Relaxed structures: amorphous SiO2/HfO2 with an oxide layer of 75% Be and 25% Nb

Each slab has the added oxide between SiO2 below and HfO2 above. Learned potentials melted, quenched and relaxed it. DFT then relaxed only its middle, for up to 12 steps.

A slab (Be6Hf24Nb2O107Si24), relaxed in r2SCAN:
163
Lattice="10.5 0 0 0 10.5 0 0 0 28" pbc="T T F"
O 7.487 4.775 5.115
O 4.785 4.361 5.224
O 6.222 2.207 5.387
O 9.976 4.324 5.549
O 2.153 3.563 5.584
O 9.567 6.902 5.58
Si 6.265 3.812 5.673
O 1.538 8.068 5.8
O 0.274 1.742 5.874
Si 8.825 5.439 5.878
O 6.051 10.086 5.947
O 8.296 1.01 6.041
O 9.984 9.557 5.969
Si 0.625 3.317 6.119
Si 3.409 4.463 6.107
O 2.889 5.972 6.129
O 4.306 8.141 6.204
Si 10.488 8.053 6.318
Si 6.728 1.001 6.371
Si 9.77 0.587 6.462
Si 2.859 7.511 6.569
Si 5.507 8.925 6.95
O 6.395 3.799 7.294
O 8.242 5.737 7.365
O 6.797 7.999 7.388
O 3.838 4.085 7.641
O 0.604 3.731 7.673
O 6.477 1.127 7.999
O 0.049 7.833 7.97
O 9.853 0.628 8.069
Si 7.15 6.618 8.182
O 2.609 7.785 8.153
Si 5.287 4.387 8.303
O 4.895 9.647 8.269
O 5.663 5.964 8.37
Si 1.289 8.327 8.931
Si 5.621 0.311 9.133
O 1.303 9.932 9.226
Si 0.604 3.637 9.271
Si 0.13 0.562 9.457
O 7.914 6.531 9.644
O 5.406 3.724 9.736
O 9.803 4.485 9.713
O 0.648 2.081 9.781
O 1.9 4.437 9.825
O 4.667 1.296 10.008
O 6.47 10.023 10.251
O 1.17 7.618 10.394
O 9.58 0.013 10.537
Si 8.707 5.383 10.494
Si 4.906 2.674 10.854
O 3.967 5.811 10.88
Si 2.851 4.647 11.114
O 7.708 4.335 11.162
O 3.509 3.222 11.477
O 5.901 7.722 11.48
O 9.574 6.178 11.668
Si 6.326 9.292 11.697
Si 8.919 0.312 11.995
O 8.381 1.836 11.983
Nb 0.797 6.775 12.027
Si 4.652 6.782 12.016
O 5.976 2.632 12.052
Si 7.508 3.171 12.296
O 1.848 5.242 12.283
O 3.402 7.866 12.331
O 7.776 9.671 12.33
O 5.115 9.856 12.656
O 10.111 0.149 13.031
O 5.063 5.959 13.289
Si 3.772 9.164 13.268
O 2.576 10.193 13.453
O 0.614 7.716 13.55
O 7.898 3.853 13.682
Hf 0.96 0.267 14.419
O 0.983 2.212 14.507
Be 10.017 8.048 14.628
Be 4.971 5.685 14.788
O 4.05 8.517 14.768
O 8.768 7.184 14.874
Hf 8.393 5.062 15.212
O 10.328 4.494 15.304
O 6.737 9.154 15.415
O 10.229 9.387 15.374
O 6.351 5.377 15.514
O 3.532 5.961 15.499
Be 5.342 8.695 15.602
Be 3.113 7.427 15.669
Be 7.99 8.304 15.668
Si 0.64 3.179 15.753
O 1.496 0.262 16.57
O 2.012 3.348 16.686
O 7.896 3.612 16.769
O 2.291 8.131 16.795
O 10.312 2.338 16.886
O 8.362 0.751 17.034
O 4.88 0.703 17.073
O 4.947 8.725 17.102
O 4.951 3.621 17.221
O 8.299 5.971 17.219
O 8.437 8.722 17.151
Hf 10.06 10.22 17.331
Hf 3.222 4.956 17.401
O 4.995 6.045 17.449
Hf 3.213 10.054 17.403
Hf 6.679 10.196 17.436
Nb 6.585 4.977 17.584
O 1.278 5.656 17.577
Hf 8.516 2.397 18.342
Be 0.054 5.19 18.389
Hf 1.315 2.362 18.54
Hf 4.829 2.218 18.593
Hf 1.496 7.413 18.648
O 2.983 1.147 18.674
O 6.692 1.303 18.735
Hf 8.466 7.41 18.699
Hf 4.94 7.523 18.761
O 10.407 8.934 18.85
O 10.225 1.105 18.916
O 10.228 3.81 19.01
O 3.214 6.404 18.996
O 3.107 3.663 19.073
O 6.796 3.767 19.081
O 6.717 6.415 19.052
O 10.159 6.452 19.142
O 3.2 8.98 19.098
O 6.67 8.995 19.078
O 1.45 2.598 20.746
O 4.953 2.595 20.744
O 8.448 2.597 20.743
O 1.455 7.848 20.75
O 4.948 7.846 20.743
O 8.45 7.846 20.746
O 1.451 5.126 20.94
O 4.951 5.123 20.938
O 8.451 5.125 20.94
O 1.45 10.376 20.942
O 4.948 10.374 20.942
O 8.45 10.373 20.94
Hf 3.2 4.011 21.226
Hf 6.7 4.011 21.227
Hf 10.2 4.013 21.228
Hf 3.199 9.261 21.232
Hf 6.698 9.262 21.228
Hf 10.2 9.263 21.231
Hf 1.45 1.349 22.33
Hf 4.95 1.349 22.331
Hf 8.449 1.349 22.328
Hf 1.452 6.597 22.332
Hf 4.951 6.598 22.328
Hf 8.451 6.598 22.331
O 3.201 2.644 22.702
O 6.7 2.646 22.704
O 10.197 2.645 22.701
O 3.203 7.893 22.708
O 6.697 7.895 22.703
O 10.199 7.894 22.706
O 3.198 0.202 22.757
O 6.7 0.203 22.753
O 10.199 0.204 22.755
O 3.202 5.45 22.753
O 6.701 5.452 22.752
O 10.201 5.452 22.755

A slab (Be6Hf24Nb2O107Si24), relaxed in r2SCAN:
163
Lattice="10.5 0 0 0 10.5 0 0 0 28" pbc="T T F"
O 8.751 1.072 5.146
O 0.899 1.515 5.263
O 9.747 3.645 5.353
O 7.981 8.925 5.423
O 6.188 0.344 5.623
O 9.071 6.394 5.63
O 3.649 1.097 5.678
Si 9.928 2.061 5.734
Si 7.746 10.481 5.863
O 7.373 4.471 6.002
Si 8.949 4.845 6.135
Si 2.13 1.106 6.261
Si 8.864 7.868 6.305
O 10.311 8.581 6.384
Si 5.07 1.144 6.476
O 5.533 2.681 6.642
O 1.906 10.106 6.838
Si 6.373 3.944 7.153
O 9.815 1.931 7.362
O 2.064 2.247 7.394
O 8.029 0.079 7.469
O 5.334 5.141 7.494
Si 0.784 9.171 7.521
O 9.45 4.824 7.692
O 8.181 7.773 7.79
O 4.922 0.519 7.976
O 1.421 7.861 8.207
Si 9.256 0.728 8.301
O 7.304 3.575 8.446
O 10.433 10.126 8.533
O 3.167 4.187 8.643
Si 4.35 5.271 8.762
O 3.718 6.763 8.842
Si 2.384 2.801 8.858
Si 8.45 4.619 8.963
Si 7.725 7.61 9.312
Si 2.688 7.966 9.252
O 3.394 9.427 9.313
Si 4.257 0.314 9.417
O 7.795 5.985 9.451
O 3.325 1.639 9.633
O 6.252 8.108 9.6
O 1.12 2.99 9.813
O 8.782 0.79 9.857
O 9.239 3.92 10.156
O 8.79 8.521 10.159
O 4.794 4.948 10.335
O 0.838 5.562 10.49
Si 0.269 4.088 10.632
O 5.426 10.444 10.558
O 2.042 7.904 10.774
Be 5.652 8.82 10.765
Si 9.184 9.954 10.806
Be 1.832 6.417 11.174
Be 6.677 0.62 11.344
O 0.161 9.932 11.38
Be 1.519 9.292 11.648
O 6.519 2.008 11.846
Si 4.245 4.843 11.869
O 7.78 6.623 11.88
O 8.01 10.28 11.984
O 5.525 8.124 12.121
O 0.174 3.702 12.214
O 2.903 5.813 12.16
O 3.818 3.444 12.557
Si 6.311 6.848 12.61
O 2.498 9.823 12.688
O 5.458 5.493 12.753
O 8.036 3.808 13.067
Si 7.014 2.572 13.226
Si 8.672 6.938 13.2
Si 9.592 4.133 13.313
O 9.4 8.357 13.278
O 9.653 5.734 13.606
Be 2.49 5.998 13.663
Nb 8.661 10.016 14.025
Si 2.66 0.07 14.065
O 1.93 1.618 14.052
O 7.218 7.036 14.083
O 7.722 1.429 14.198
O 5.783 2.842 14.297
O 1.683 7.058 14.34
O 4.163 0.734 14.429
O 6.649 9.79 14.43
O 10.124 0.464 14.473
Hf 3.692 2.835 14.476
O 10.077 3.296 14.603
O 3.274 5.028 14.679
O 4.823 7.29 15.08
O 2.179 9.73 15.374
Hf 6.04 0.991 15.461
Nb 0.603 2.091 15.585
Si 4.031 6.056 15.713
Hf 6.46 8.234 15.732
O 8.586 8.895 15.705
Hf 1.549 7.914 16.049
O 2.308 2.509 16.295
O 4.743 2.427 16.502
O 4.839 5.146 16.726
O 3.014 6.771 16.813
O 10.118 1.199 16.912
O 7.329 1.419 16.947
O 0.102 6.575 16.937
O 10.477 3.646 17.004
O 5.927 9.784 16.966
O 7.336 7.009 17.075
Be 5.453 3.744 17.206
O 7.018 4.017 17.325
Hf 9.174 7.966 17.488
O 0.497 9.072 17.545
Hf 8.708 2.881 17.593
Hf 3.403 2.348 18.232
Hf 6.888 0.25 18.542
O 2.166 4.062 18.484
Hf 0.346 5.138 18.486
Hf 0.006 0.172 18.625
Hf 3.593 5.581 18.627
Hf 7.172 5.598 18.599
O 8.627 9.546 18.575
O 4.708 3.81 18.679
O 8.935 4.319 18.914
O 1.74 1.27 18.963
O 5.212 1.258 19.022
O 8.773 1.488 19.087
O 1.793 6.508 19.121
O 5.373 6.521 19.088
O 8.858 6.747 19.08
O 0.044 0.144 20.721
O 3.545 0.139 20.718
O 7.049 0.137 20.719
O 0.051 5.394 20.726
O 3.543 5.387 20.723
O 7.045 5.388 20.721
O 0.047 2.672 20.912
O 3.546 2.665 20.915
O 7.048 2.664 20.915
O 0.048 7.92 20.914
O 3.546 7.914 20.917
O 7.048 7.914 20.915
Hf 1.794 1.553 21.201
Hf 5.296 1.551 21.202
Hf 8.798 1.552 21.204
Hf 1.796 6.801 21.209
Hf 5.296 6.801 21.206
Hf 8.799 6.803 21.205
Hf 0.048 4.138 22.306
Hf 3.546 4.136 22.306
Hf 7.047 4.136 22.304
Hf 0.048 9.39 22.305
Hf 3.547 9.387 22.303
Hf 7.048 9.387 22.304
O 1.795 0.182 22.673
O 5.296 0.18 22.675
O 8.795 0.18 22.679
O 1.795 2.988 22.73
O 5.297 2.988 22.729
O 8.799 2.989 22.732
O 1.797 5.431 22.685
O 5.295 5.429 22.679
O 8.794 5.43 22.676
O 1.797 8.241 22.733
O 5.297 8.239 22.729
O 8.798 8.239 22.732

A slab (Be6Hf24Nb2O107Si24), relaxed in r2SCAN:
163
Lattice="10.5 0 0 0 10.5 0 0 0 29" pbc="T T F"
O 8.5 3.417 5.369
O 6.526 1.433 5.887
Si 7.221 2.867 6.289
O 3.839 0.305 6.457
O 5.876 3.805 6.502
Si 9.366 3.855 6.759
Si 5.399 0.698 6.854
O 9.153 5.465 6.911
O 0.466 3.497 6.979
O 6.089 9.77 7.121
O 1.533 9.385 7.308
Si 2.679 0.043 7.605
O 8.234 2.994 7.641
O 3.312 3.668 7.602
O 7.688 7.738 7.699
O 1.906 1.447 7.837
Si 4.943 3.433 7.812
Si 1.785 3.06 7.904
O 5.182 1.82 8.044
Si 8.811 6.591 8.032
O 10.291 7.312 8.224
Si 6.584 8.789 8.289
Si 1.046 8.331 8.487
O 2.461 7.602 8.93
O 5.242 8.067 8.911
O 5.672 4.279 8.992
O 3.459 9.999 8.951
O 8.081 5.749 9.229
O 7.314 9.8 9.338
O 1.367 3.552 9.4
Si 3.756 8.474 9.483
O 0.505 9.265 9.701
Si 6.919 4.761 9.953
O 3.477 3.157 10.687
O 7.457 3.394 10.73
Si 1.927 3.616 10.862
Si 7.533 9.669 10.963
O 6.302 5.778 11.062
O 3.97 8.791 11.077
Si 0.126 9.185 11.278
O 7.055 0.656 11.409
O 9.044 9.43 11.365
O 6.824 8.329 11.635
O 1.657 5.013 11.717
O 0.488 7.669 11.744
O 3.431 0.818 11.841
Si 7.098 2.227 11.848
O 0.969 2.651 11.758
Be 0.954 6.33 11.889
Si 3.97 2.358 12.027
O 0.779 10.394 12.082
Si 6.703 6.805 12.248
O 5.542 2.503 12.301
Si 3.722 9.791 12.357
Be 0.65 1.3 12.501
O 7.984 6.119 13.024
O 8.175 2.297 13.081
O 3.084 3.177 13.115
O 2.719 8.787 13.165
O 5.489 6.784 13.34
Nb 1.272 3.691 13.63
O 4.774 10.176 13.553
O 10.338 5.054 13.751
O 0.471 2.001 13.951
Si 9.04 5.968 14.262
O 9.505 7.487 14.524
O 6.678 0.906 14.644
Si 7.793 2.073 14.695
Si 2.7 8.375 14.708
Si 5.118 0.634 14.837
Si 5.575 7.037 14.938
O 0.1 10.145 15.007
O 7.041 3.379 15.125
O 1.529 7.357 15.075
O 4.098 1.905 15.181
Be 0.142 1.236 15.333
O 2.053 3.74 15.295
O 4.135 7.789 15.343
O 6.747 8.018 15.317
O 9.005 1.519 15.721
O 8.481 5.425 15.711
Nb 0.01 8.527 15.719
O 2.623 9.655 15.687
O 5.656 5.65 15.834
Be 7.051 4.637 15.889
Si 2.907 2.49 16.203
O 5.087 10.214 16.159
O 1.535 1.564 16.3
Be 3.958 9.196 16.358
Be 7.417 8.281 16.637
O 8.895 8.906 16.778
O 3.156 3.709 17.407
O 0.065 6.554 17.532
O 0.821 8.939 17.511
O 3.601 1.376 17.645
O 7.057 4.306 17.626
Hf 8.54 0.335 17.709
O 6.85 1.483 17.66
O 7.171 6.878 17.676
O 0.014 4.017 17.848
O 3.505 6.35 17.837
O 6.859 9.406 17.785
Hf 1.847 0.164 17.896
O 3.677 9.236 17.905
Hf 1.702 5.353 18.037
Hf 8.874 5.465 17.974
Hf 5.424 5.665 17.965
O 10.432 0.871 18.06
Hf 5.293 0.233 18.19
Hf 6.975 2.903 19.199
Hf 0.065 8.088 19.213
Hf 10.454 2.608 19.283
Hf 3.502 2.793 19.283
Hf 7.149 8.136 19.343
O 1.816 1.671 19.424
O 8.615 1.715 19.378
Hf 3.466 7.895 19.354
O 5.2 4.293 19.523
O 1.685 6.85 19.497
O 8.886 6.903 19.47
O 5.357 7.013 19.46
O 5.25 1.756 19.598
O 8.841 9.486 19.575
O 1.908 4.243 19.704
O 8.701 4.234 19.679
O 1.802 9.447 19.736
O 5.362 9.51 19.813
O 0.043 3.107 21.376
O 3.541 3.099 21.378
O 7.037 3.103 21.381
O 0.042 8.357 21.377
O 3.542 8.351 21.369
O 7.042 8.355 21.373
O 0.043 0.383 21.563
O 3.543 0.378 21.571
O 7.044 0.382 21.566
O 0.041 5.634 21.574
O 3.542 5.625 21.565
O 7.043 5.63 21.568
Hf 1.789 4.515 21.86
Hf 5.292 4.51 21.859
Hf 8.793 4.517 21.861
Hf 1.792 9.765 21.855
Hf 5.294 9.764 21.855
Hf 8.793 9.766 21.856
Hf 0.044 1.85 22.958
Hf 3.543 1.848 22.962
Hf 7.043 1.848 22.961
Hf 0.043 7.104 22.962
Hf 3.543 7.098 22.953
Hf 7.043 7.101 22.956
O 1.789 3.142 23.334
O 5.288 3.143 23.338
O 8.794 3.142 23.331
O 1.795 8.394 23.328
O 5.292 8.393 23.327
O 8.792 8.395 23.329
O 1.791 0.7 23.384
O 5.295 0.701 23.383
O 8.794 0.7 23.384
O 1.795 5.953 23.385
O 5.293 5.952 23.379
O 8.79 5.953 23.39

A slab (Be6Hf24Nb2O107Si24), relaxed in r2SCAN:
163
Lattice="10.5 0 0 0 10.5 0 0 0 28" pbc="T T F"
O 1.021 2.878 5.25
O 8.848 3.365 5.23
O 9.662 0.844 5.38
O 3.728 3.622 5.415
O 1.872 5.429 5.437
O 8.934 8.699 5.377
O 8.555 5.945 5.459
O 5.6 1.878 5.718
O 6.349 4.383 5.712
Si 10.038 2.383 5.77
Si 2.183 3.877 5.845
Si 7.954 4.515 5.976
O 3.03 7.819 6.064
Si 8.817 10.15 6.112
Si 5.149 3.364 6.164
Si 9.135 7.288 6.179
O 4.617 9.996 6.232
O 7.244 10.468 6.229
Si 1.817 6.752 6.392
O 0.26 7.228 6.356
Si 5.798 0.552 6.609
Si 4.233 8.568 6.899
O 5.679 7.827 7.094
O 10.024 2.492 7.398
O 2.139 3.711 7.466
O 8.223 7.359 7.538
O 8.171 4.303 7.591
O 9.385 9.998 7.613
O 4.959 3.397 7.791
O 2.187 6.271 7.903
O 5.723 0.973 8.191
Si 9.48 3.697 8.34
Si 6.803 7.678 8.263
O 0.044 4.913 8.442
O 3.749 8.803 8.413
O 1.15 9.013 8.411
O 3.144 0.948 8.496
Si 1.66 4.864 8.499
Si 4.515 1.974 8.655
Si 10.202 9.527 8.895
Si 2.627 9.866 8.891
O 6.222 6.405 9.104
O 6.975 8.874 9.32
O 0.017 0.389 9.754
O 9.193 3.165 9.819
O 9.45 8.535 9.944
O 2.179 4.598 9.998
O 4.63 2.501 10.175
O 2.774 9.843 10.486
Si 7.944 8.534 10.599
Si 6.16 6.287 10.71
O 1.08 2.441 10.943
O 7.097 2.364 10.993
O 5.943 4.74 11.077
Si 0.268 1.079 11.177
Si 5.715 3.143 11.219
O 7.55 7.041 11.184
Si 8.587 2.879 11.299
Si 1.688 3.884 11.372
O 4.943 7.154 11.39
O 7.677 9.623 11.718
O 9.347 1.485 11.9
Si 2.614 10.192 12.031
O 1.044 0.072 12.188
O 2.908 3.546 12.348
O 8.713 4.082 12.306
O 0.74 4.843 12.252
O 3.471 0.917 12.601
O 5.28 2.784 12.723
Si 4.112 7.378 12.747
O 3.208 8.846 12.804
Be 9.797 4.956 12.879
Si 3.763 2.438 13.143
O 3.077 6.236 13.082
Hf 8.286 10.347 13.441
O 5.077 7.789 14.018
O 9.872 9.293 13.957
O 9.99 5.927 14.095
Hf 1.58 5.559 14.268
O 7.618 1.287 14.488
Be 6.585 7.828 14.603
O 3.548 2.604 14.705
O 7.133 9.276 14.749
O 1.046 3.624 14.79
Hf 3.633 9.184 15.007
O 1.889 10.084 15.023
Be 9.066 6.642 15.102
O 4.76 0.235 15.249
O 7.455 6.686 15.159
O 1.664 7.432 15.197
Nb 0.386 9.008 15.5
Be 4.304 1.749 15.757
O 2.631 5.195 16
Hf 6.73 0.402 16.088
O 9.63 7.479 16.335
Nb 1.831 3.095 16.391
O 5.703 2.225 16.531
O 3.929 8.189 16.668
O 9.916 9.985 16.744
O 3.227 1.744 16.942
O 0.53 1.919 16.93
O 8.677 4.757 16.96
O 8.108 1.444 17.155
Hf 7.407 6.417 17.223
Hf 2.375 6.752 17.316
O 1.521 8.691 17.402
Hf 7.301 3.265 17.526
O 6.534 8.038 17.736
O 1.203 4.2 17.829
O 6.085 5.067 17.819
O 5.728 10.444 17.883
Be 1.981 9.869 18.333
Hf 9.78 1.127 18.358
Hf 10.078 8.509 18.415
Hf 4.613 1.612 18.462
Hf 10.046 4.988 18.49
O 0.738 6.659 18.511
Hf 4.852 8.619 18.464
O 8.971 3.132 18.903
O 8.713 6.7 18.85
O 3.613 6.893 18.864
O 3.402 10.185 18.893
O 3.732 3.376 18.979
O 8.69 9.986 18.964
O 0.709 10.287 18.977
O 6.159 2.941 19.068
Be 5.124 4.256 19.08
O 4.725 1.423 20.583
O 9.972 1.42 20.564
O 4.723 4.921 20.583
O 9.972 4.915 20.568
O 4.725 8.417 20.582
O 9.973 8.42 20.566
O 2.197 1.419 20.77
O 7.444 1.416 20.767
O 2.198 4.915 20.773
O 7.443 4.917 20.761
O 2.199 8.42 20.772
O 7.444 8.416 20.758
Hf 8.561 3.167 21.046
Hf 8.563 6.666 21.045
Hf 8.561 10.166 21.044
Hf 3.315 3.167 21.069
Hf 3.316 6.668 21.066
Hf 3.313 10.17 21.065
Hf 0.72 1.416 22.154
Hf 5.98 1.415 22.165
Hf 0.724 4.914 22.155
Hf 5.98 4.916 22.162
Hf 0.724 8.418 22.153
Hf 5.981 8.414 22.16
O 4.685 3.171 22.542
O 9.93 3.166 22.52
O 4.684 6.668 22.542
O 9.931 6.668 22.52
O 4.684 10.17 22.537
O 9.928 10.172 22.519
O 1.872 3.164 22.59
O 7.128 3.168 22.578
O 1.87 6.667 22.582
O 7.129 6.667 22.576
O 1.869 10.167 22.586
O 7.128 10.161 22.579

A slab (Be6Hf24Nb2O107Si24), relaxed in r2SCAN:
163
Lattice="10.5 0 0 0 10.5 0 0 0 28" pbc="T T F"
O 0.013 8.662 5.045
O 0.058 4.29 5.053
O 8.322 10.027 5.124
O 9.067 2.102 5.161
O 1.52 6.485 5.296
O 8.272 7.332 5.319
O 6.614 1.457 5.442
O 2.605 4.09 5.418
O 2.578 8.879 5.384
O 8.034 4.657 5.515
Si 9.26 3.594 5.722
Si 9.034 8.709 5.694
Si 8.101 0.973 5.797
Si 1.323 4.971 5.793
Si 1.286 8.006 5.773
O 4.821 10.1 5.808
O 4.25 2.17 5.902
O 4.728 7.453 5.939
O 4.949 4.838 6.24
Si 3.943 8.838 6.235
Si 5.319 1.043 6.298
Si 3.852 3.66 6.33
Si 8.076 6.075 6.322
Si 5.199 6.271 6.945
O 6.773 6.34 7.206
O 9.481 3.463 7.339
O 9.126 8.83 7.319
O 8.233 0.871 7.42
O 1.112 4.947 7.421
O 9.29 6.03 7.403
O 1.049 8.034 7.386
O 3.565 8.89 7.814
O 5.707 0.946 7.888
O 3.523 3.583 7.89
Si 10.117 4.784 8.043
Si 10.39 8.672 8.321
O 4.507 6.543 8.392
Si 7.152 0.854 8.639
O 1.491 1.993 8.667
O 0.416 10.079 8.887
Si 3.801 7.819 9.049
Si 2.609 3.201 9.179
O 9.916 7.719 9.515
O 6.969 9.953 9.471
O 9.892 4.66 9.611
Si 0.972 0.841 9.704
O 7.678 1.892 9.732
O 7.237 4.645 9.695
O 2.553 7.224 9.88
O 2.02 4.532 9.986
Be 5.857 4.858 10.05
O 4.853 8.408 10.131
O 3.591 2.473 10.245
O 10.257 1.487 10.54
Si 8.563 4.68 10.577
Si 5.834 9.598 10.561
O 2.188 0.381 10.696
O 4.619 5.118 10.671
Si 2.066 5.958 10.805
O 4.898 0.325 10.979
Si 8.749 1.835 10.965
Si 9.773 7.251 11.054
Si 3.525 1.188 11.22
O 8.631 6.125 11.334
O 0.652 6.492 11.395
O 8.698 3.354 11.538
O 6.714 8.97 11.845
O 9.361 8.6 11.866
O 8.304 0.623 11.951
Be 4.489 5.772 11.964
O 2.878 5.938 12.276
Si 8.211 9.583 12.455
O 3.481 1.533 12.781
O 5.583 6.489 12.77
Be 5.804 7.987 12.852
O 6.477 4.084 13.621
O 5.991 1.177 13.785
Be 3.521 2.623 13.898
O 3.479 4.114 13.902
Si 2.492 5.369 13.879
Be 6.021 5.506 13.926
O 5.132 8.817 13.89
O 8.156 9.509 14.023
O 0.965 4.97 14.116
O 2.754 9.885 14.435
Nb 4.536 0.201 14.541
Nb 7.065 2.678 14.675
O 8.879 3.022 14.772
O 2.992 6.55 14.892
O 3.81 1.866 15.259
O 5.809 6.1 15.324
Hf 4.496 7.676 15.59
O 0.025 8.36 15.598
Hf 10.427 4.247 15.707
Hf 1.517 9.607 15.938
Hf 8.701 10.129 15.875
O 10.483 0.493 15.986
O 7.218 1.007 16.044
O 1.18 2.712 16.204
O 6.34 3.38 16.227
O 9.273 5.87 16.239
Be 9.471 7.387 16.175
O 4.868 9.764 16.182
O 8.466 8.441 16.944
O 2.789 8.35 16.967
O 1.035 5.276 17.083
Hf 3.006 2.604 17.158
Hf 5.778 5.098 17.226
O 2.369 0.494 17.286
O 3.745 4.458 17.393
O 4.69 6.862 17.421
Hf 2.619 6.248 17.628
O 9.487 3.37 17.656
Hf 0.103 1.641 17.81
O 8.775 0.418 17.855
O 4.606 1.55 17.91
O 7.311 5.963 17.913
Hf 6.811 1.528 18.037
Hf 4.022 10.065 18.147
Hf 9.103 5.404 18.381
O 1.693 2.739 18.742
Hf 9.302 8.944 18.74
O 6.022 10.248 18.69
O 6.457 3.486 18.769
O 10.052 7.126 18.803
O 0.485 10.008 18.791
O 2.23 6.538 19.43
O 7.732 1.221 19.944
O 3.135 9.685 19.948
O 10.398 1.58 20.086
O 10.208 4.791 20.167
O 7.942 5.888 20.308
O 4.525 5.102 20.424
O 8.114 8.719 20.364
O 5.429 8.476 20.506
Hf 1.033 3.271 20.67
Hf 6.017 3.584 20.691
Hf 1.318 10.426 20.705
O 5.322 1.662 20.846
Hf 6.459 10.322 20.773
Hf 0.924 6.533 20.927
O 0.467 8.502 21.042
O 2.345 1.822 21.197
Hf 6.596 7.005 21.453
Hf 9.016 1.507 21.616
O 7.65 3.002 21.737
O 1.961 4.728 21.676
Hf 8.805 4.815 21.833
Hf 3.804 8.642 21.908
O 6.527 5.078 22.139
O 2.508 7.055 22.134
Hf 9.189 8.786 22.074
O 10.337 0.057 22.226
Hf 3.815 5.315 22.239
Hf 3.931 1.412 22.279
O 10.113 3.195 22.258
O 9.888 6.475 22.319
O 7.839 10.463 22.281
O 2.61 10.204 22.438
O 5.123 10.223 22.399
O 4.893 7.028 22.672
O 4.262 3.362 22.753
O 7.655 7.763 22.846

A slab (Be6Hf24Nb2O107Si24), relaxed in r2SCAN:
163
Lattice="10.5 0 0 0 10.5 0 0 0 28" pbc="T T F"
O 4.976 3.59 5.271
O 7.311 4.863 5.323
O 5.118 6.359 5.332
O 6.064 8.851 5.384
O 5.819 0.955 5.473
O 8.28 0.032 5.604
O 8.697 2.614 5.578
O 0.345 1.408 5.65
O 3.318 1.573 5.75
Si 5.746 4.946 5.788
Si 4.845 2.131 6.024
O 3.46 8.271 5.987
Si 6.719 10.214 6.008
Si 8.514 4.124 6.135
O 9.864 5.05 6.081
Si 5.002 7.804 6.061
Si 9.296 1.217 6.154
Si 1.825 1.175 6.328
O 1.703 10.051 6.333
O 1.164 7.209 6.539
Si 2.095 8.552 6.813
Si 0.31 5.913 7.113
O 5.679 4.941 7.421
O 5.481 2.404 7.534
O 1.847 2.175 7.616
O 7.958 3.794 7.632
O 6.62 9.999 7.646
O 5.318 7.782 7.661
O 9.252 0.925 7.783
O 1.253 4.799 7.845
Si 6.4 3.652 8.105
O 9.771 6.56 8.138
O 2.117 8.838 8.412
Si 1.799 3.466 8.594
Si 5.643 9.071 8.595
O 8.858 8.914 8.812
O 4.357 10.012 8.913
Si 9.016 0.047 9.142
O 3.108 3.89 9.437
Si 9.485 7.514 9.431
Si 2.893 9.741 9.484
O 6.415 3.515 9.661
O 0.79 2.859 9.765
O 2.312 0.666 9.915
O 6.12 8.356 9.962
O 10.292 0.377 10.097
O 7.789 0.558 10.09
O 8.557 6.583 10.393
O 0.266 7.939 10.367
Si 0.977 1.412 10.47
O 3.631 6.101 10.698
O 2.939 8.772 10.738
Si 3.321 4.505 10.945
Si 6.162 3.633 11.222
Si 3.286 7.426 11.536
Si 7.209 0.723 11.608
O 4.604 3.724 11.561
Si 5.964 8.565 11.571
O 6.789 5.045 11.657
O 5.934 10.183 11.674
Si 7.832 6.261 11.806
O 6.754 2.279 11.884
Si 0.637 8.182 11.935
O 1.196 1.609 12.091
O 2.201 4.354 12.052
O 7.128 7.664 12.254
O 4.637 7.926 12.283
O 1.904 7.238 12.379
O 0.973 9.657 12.473
O 9.785 7.874 12.752
O 8.081 0.317 12.886
O 8.72 5.68 13.055
Si 1.489 0.465 13.216
Be 2.304 4.339 13.543
O 3.036 0.213 13.701
O 9.302 2.942 13.97
Be 7.238 0.236 14.144
Be 8.909 4.46 14.102
Be 0.217 2.521 14.296
O 5.914 9.892 14.262
Nb 9.564 7.045 14.438
O 1.429 3.456 14.492
O 0.727 0.984 14.591
Be 7.946 2.622 14.576
O 2.954 5.289 14.629
O 7.338 4.089 14.822
Nb 4.212 9.694 14.831
O 4.044 7.92 14.913
O 10.016 5.259 15.012
O 0.61 7.787 15.1
O 7.347 1.359 15.226
Be 3.688 6.453 15.371
O 8.09 7.603 15.433
Hf 1.431 4.818 16.009
Hf 6.384 4.395 16.482
O 5.155 6.167 16.467
O 2.429 9.738 16.451
O 2.659 6.598 16.617
O 4.881 10.281 16.596
Hf 1.014 0.855 16.746
O 0.144 2.693 16.725
O 5.112 2.75 16.683
O 10.32 9.752 16.819
Hf 6.75 7.726 16.997
O 7.334 9.692 16.989
Hf 6.558 1.119 17.117
O 0.3 6.221 17.148
Hf 1.202 8.077 17.062
O 7.584 3.082 17.406
O 7.597 5.795 17.354
O 2.598 4.211 17.617
O 2.638 1.221 18.01
Hf 3.911 6.375 18.211
Hf 3.711 9.932 18.215
Hf 9.329 2.659 18.287
Hf 3.892 2.873 18.274
Hf 8.954 9.731 18.318
Hf 9.273 6.279 18.367
O 8.003 1.004 18.547
O 5.216 7.968 18.517
O 2.691 8.162 18.542
O 7.977 7.921 18.554
O 0.006 0.958 18.711
O 5.045 4.604 18.741
O 5.144 1.031 18.778
O 10.436 8.085 18.779
O 10.04 4.461 18.86
O 3.979 2.779 20.419
O 9.23 2.775 20.418
O 3.981 6.272 20.413
O 9.229 6.277 20.414
O 3.979 9.788 20.411
O 9.227 9.787 20.41
O 1.254 2.777 20.617
O 6.504 2.774 20.608
O 1.251 6.274 20.611
O 6.503 6.27 20.614
O 1.252 9.778 20.607
O 6.501 9.773 20.611
Hf 0.136 1.027 20.902
Hf 5.385 1.024 20.899
Hf 0.138 4.523 20.905
Hf 5.386 4.52 20.905
Hf 0.139 8.027 20.898
Hf 5.391 8.022 20.901
Hf 2.722 2.775 22.005
Hf 7.969 2.771 22
Hf 2.724 6.274 21.996
Hf 7.974 6.271 21.999
Hf 2.723 9.779 21.995
Hf 7.974 9.775 21.996
O 1.57 1.024 22.429
O 4.012 1.027 22.373
O 6.819 1.024 22.425
O 9.261 1.023 22.375
O 1.573 4.528 22.431
O 4.014 4.526 22.377
O 6.822 4.519 22.429
O 9.261 4.526 22.373
O 1.577 8.027 22.419
O 4.016 8.028 22.366
O 6.827 8.022 22.425
O 9.266 8.028 22.367
